Relaxed surfaces of Sr4TcO6 (R-3c)

Miller indices refer to the conventional cell with roughly a = 9.8 Å, c = 11.9 Å. A slab's termination, or an adsorbate's site, needn't be the most stable one. Unless it was free, the lattice is the bulk crystal's, which may come from another functional.

A (11-20) slab (24 O, 16 Sr and 4 Tc atoms), relaxed in r2SCAN:
44
Lattice="6.9073 0 0 0.0125 9.7727 0 0 0 23.8411" pbc="T T F"
Sr 0.98 0.7 7.928
Sr 2.482 4.188 7.93
O 0.501 5.944 7.873
O 2.972 8.716 7.872
Sr 5.19 7.33 8.305
O 3.024 1.804 8.539
O 0.438 3.084 8.539
O 4.799 4.897 8.844
O 5.582 9.762 8.845
Sr 5.184 2.443 9.301
Tc 6.818 4.888 9.437
Sr 1.736 7.33 9.414
Tc 3.562 9.771 9.438
O 1.867 4.959 10.141
O 1.606 9.701 10.14
O 6.483 6.634 10.461
O 3.896 8.026 10.461
Sr 1.73 2.443 10.91
O 4.084 1.102 11.102
O 6.283 3.785 11.102
Sr 4.207 5.522 11.303
Sr 6.173 9.137 11.303
Sr 0.753 5.522 12.538
Sr 2.719 9.137 12.539
O 0.631 1.101 12.739
O 2.829 3.784 12.739
Sr 5.183 2.443 12.931
O 3.03 6.633 13.38
O 0.443 8.025 13.38
O 5.32 4.958 13.701
O 5.059 9.7 13.7
Tc 3.364 4.888 14.403
Sr 5.19 7.329 14.427
Tc 0.108 9.771 14.404
Sr 1.729 2.443 14.54
O 1.344 4.897 14.996
O 2.127 9.762 14.997
O 6.476 1.803 15.302
O 3.89 3.082 15.302
Sr 1.736 7.329 15.536
Sr 4.431 0.699 15.911
Sr 5.933 4.186 15.913
O 3.954 5.943 15.969
O 6.425 8.715 15.969

A (11-20) slab with H added as an adsorbate (1 H, 24 O, 16 Sr and 4 Tc atoms, net moment 1 μB), relaxed in r2SCAN with the first 22 atoms held:
45
Lattice="6.9073 0 0 0.0125 9.7727 0 0 0 23.8411" pbc="T T F"
O 0.501 5.944 6.623
O 2.972 8.716 6.622
Sr 0.98 0.7 6.678
Sr 2.482 4.188 6.68
Sr 5.19 7.33 7.055
O 3.024 1.804 7.289
O 0.438 3.084 7.289
O 4.799 4.897 7.594
O 5.582 9.762 7.595
Sr 5.184 2.443 8.051
Tc 6.818 4.888 8.187
Sr 1.736 7.33 8.164
Tc 3.562 9.771 8.188
O 1.867 4.959 8.891
O 1.606 9.701 8.89
O 6.483 6.634 9.211
O 3.896 8.026 9.211
Sr 1.73 2.443 9.66
O 4.084 1.102 9.852
O 6.283 3.785 9.852
Sr 4.207 5.522 10.053
Sr 6.173 9.137 10.053
Sr 0.75 5.526 11.3
Sr 2.718 9.131 11.282
O 0.624 1.095 11.477
O 2.887 3.793 11.474
Sr 5.198 2.447 11.672
O 2.994 6.658 12.146
O 0.38 8.007 12.124
O 5.375 4.953 12.507
O 5.041 9.705 12.451
Tc 0.073 0.004 13.136
Tc 3.37 4.851 13.152
Sr 5.129 7.305 13.189
Sr 1.792 2.449 13.268
O 2.111 9.747 13.729
O 1.36 4.877 13.804
O 6.506 1.791 14.033
O 3.918 3.075 14.14
Sr 1.624 7.365 14.228
Sr 6.053 4.087 14.643
Sr 4.431 0.702 14.681
O 6.388 8.706 14.703
O 3.93 5.977 14.926
H 3.536 5.489 15.658

A (11-20) slab with H added as an adsorbate (1 H, 24 O, 16 Sr and 4 Tc atoms, net moment 1 μB), relaxed in r2SCAN with the first 22 atoms held:
45
Lattice="6.9073 0 0 0.0125 9.7727 0 0 0 23.8411" pbc="T T F"
O 0.501 5.944 6.623
O 2.972 8.716 6.622
Sr 0.98 0.7 6.678
Sr 2.482 4.188 6.68
Sr 5.19 7.33 7.055
O 3.024 1.804 7.289
O 0.438 3.084 7.289
O 4.799 4.897 7.594
O 5.582 9.762 7.595
Sr 5.184 2.443 8.051
Tc 6.818 4.888 8.187
Sr 1.736 7.33 8.164
Tc 3.562 9.771 8.188
O 1.867 4.959 8.891
O 1.606 9.701 8.89
O 6.483 6.634 9.211
O 3.896 8.026 9.211
Sr 1.73 2.443 9.66
O 4.084 1.102 9.852
O 6.283 3.785 9.852
Sr 4.207 5.522 10.053
Sr 6.173 9.137 10.053
Sr 0.733 5.523 11.288
Sr 2.787 9.08 11.33
O 2.876 3.751 11.422
O 0.596 1.05 11.515
Sr 5.166 2.479 11.68
O 3.038 6.648 12.114
O 0.418 8.089 12.224
O 5.342 5.023 12.448
O 5.04 9.658 12.462
Tc 3.365 4.885 13.102
Sr 1.741 2.457 13.236
Tc 0.1 9.769 13.153
Sr 5.191 7.303 13.416
O 1.38 4.828 13.608
O 2.086 9.767 13.752
O 6.47 1.822 13.902
O 3.9 3.084 14.002
Sr 1.707 7.189 14.432
Sr 4.372 0.8 14.634
Sr 5.975 4.268 14.69
O 3.798 5.898 14.717
O 6.405 9.055 14.738
H 6.627 6.418 15.386

A (11-20) slab with H added as an adsorbate (1 H, 24 O, 16 Sr and 4 Tc atoms), relaxed in r2SCAN with the first 22 atoms held:
45
Lattice="6.9073 0 0 0.0125 9.7727 0 0 0 23.8411" pbc="T T F"
O 0.501 5.944 6.623
O 2.972 8.716 6.622
Sr 0.98 0.7 6.678
Sr 2.482 4.188 6.68
Sr 5.19 7.33 7.055
O 3.024 1.804 7.289
O 0.438 3.084 7.289
O 4.799 4.897 7.594
O 5.582 9.762 7.595
Sr 5.184 2.443 8.051
Tc 6.818 4.888 8.187
Sr 1.736 7.33 8.164
Tc 3.562 9.771 8.188
O 1.867 4.959 8.891
O 1.606 9.701 8.89
O 6.483 6.634 9.211
O 3.896 8.026 9.211
Sr 1.73 2.443 9.66
O 4.084 1.102 9.852
O 6.283 3.785 9.852
Sr 4.207 5.522 10.053
Sr 6.173 9.137 10.053
Sr 0.728 5.512 11.311
Sr 2.745 9.147 11.311
O 0.646 1.061 11.486
O 2.813 3.823 11.485
Sr 5.183 2.444 11.703
O 3.03 6.621 12.134
O 0.442 8.041 12.135
O 5.316 4.982 12.443
O 5.063 9.678 12.445
Tc 3.382 4.889 13.139
Tc 0.09 9.771 13.141
Sr 5.19 7.33 13.196
Sr 1.731 2.444 13.303
O 1.377 4.9 13.743
O 2.094 9.759 13.743
O 6.467 1.76 13.915
O 3.901 3.126 13.916
Sr 1.738 7.328 14.324
O 3.915 5.918 14.685
O 6.467 8.742 14.685
Sr 4.503 0.806 14.898
Sr 5.862 4.085 14.898
H 5.186 2.444 16.526

A (11-20) slab (24 O, 16 Sr and 4 Tc atoms), relaxed in HSE06+D4 with the first 22 atoms held:
44
Lattice="6.9073 0 0 0.0125 9.7727 0 0 0 23.8411" pbc="T T F"
O 0.501 5.944 6.623
O 2.972 8.716 6.622
Sr 0.98 0.7 6.678
Sr 2.482 4.188 6.68
Sr 5.19 7.33 7.055
O 3.024 1.804 7.289
O 0.438 3.084 7.289
O 4.799 4.897 7.594
O 5.582 9.762 7.595
Sr 5.184 2.443 8.051
Tc 6.818 4.888 8.187
Sr 1.736 7.33 8.164
Tc 3.562 9.771 8.188
O 1.867 4.959 8.891
O 1.606 9.701 8.89
O 6.483 6.634 9.211
O 3.896 8.026 9.211
Sr 1.73 2.443 9.66
O 4.084 1.102 9.852
O 6.283 3.785 9.852
Sr 4.207 5.522 10.053
Sr 6.173 9.137 10.053
Sr 0.756 5.521 11.26
Sr 2.716 9.138 11.26
O 0.63 1.101 11.466
O 2.83 3.785 11.466
Sr 5.183 2.443 11.648
O 3.03 6.623 12.101
O 0.443 8.035 12.101
O 5.306 4.962 12.42
O 5.073 9.695 12.42
Tc 3.362 4.887 13.115
Sr 5.19 7.329 13.138
Tc 0.11 9.771 13.115
Sr 1.729 2.443 13.251
O 1.355 4.894 13.699
O 2.116 9.765 13.7
O 6.478 1.799 14.003
O 3.887 3.086 14.003
Sr 1.736 7.329 14.226
Sr 4.435 0.708 14.596
Sr 5.93 4.177 14.597
O 3.952 5.943 14.66
O 6.427 8.715 14.66

A (11-20) slab with H added as an adsorbate (1 H, 24 O, 16 Sr and 4 Tc atoms, net moment 1 μB), relaxed in HSE06+D4 with the first 22 atoms held:
45
Lattice="6.9073 0 0 0.0125 9.7727 0 0 0 23.8411" pbc="T T F"
O 0.501 5.944 6.623
O 2.972 8.716 6.622
Sr 0.98 0.7 6.678
Sr 2.482 4.188 6.68
Sr 5.19 7.33 7.055
O 3.024 1.804 7.289
O 0.438 3.084 7.289
O 4.799 4.897 7.594
O 5.582 9.762 7.595
Sr 5.184 2.443 8.051
Tc 6.818 4.888 8.187
Sr 1.736 7.33 8.164
Tc 3.562 9.771 8.188
O 1.867 4.959 8.891
O 1.606 9.701 8.89
O 6.483 6.634 9.211
O 3.896 8.026 9.211
Sr 1.73 2.443 9.66
O 4.084 1.102 9.852
O 6.283 3.785 9.852
Sr 4.207 5.522 10.053
Sr 6.173 9.137 10.053
Sr 0.762 5.523 11.274
Sr 2.715 9.134 11.253
O 2.893 3.784 11.445
O 0.622 1.097 11.459
Sr 5.196 2.45 11.636
O 2.998 6.666 12.111
O 0.382 8.023 12.089
O 5.061 9.705 12.419
O 5.378 4.959 12.471
Tc 0.082 0.009 13.099
Tc 3.375 4.855 13.122
Sr 5.13 7.301 13.139
Sr 1.805 2.467 13.225
O 2.104 9.752 13.68
O 1.359 4.88 13.77
O 6.524 1.783 13.994
O 3.92 3.06 14.113
Sr 1.628 7.362 14.145
Sr 4.434 0.708 14.6
Sr 6.051 4.077 14.556
O 6.398 8.7 14.646
O 3.935 5.978 14.889
H 3.537 5.492 15.613
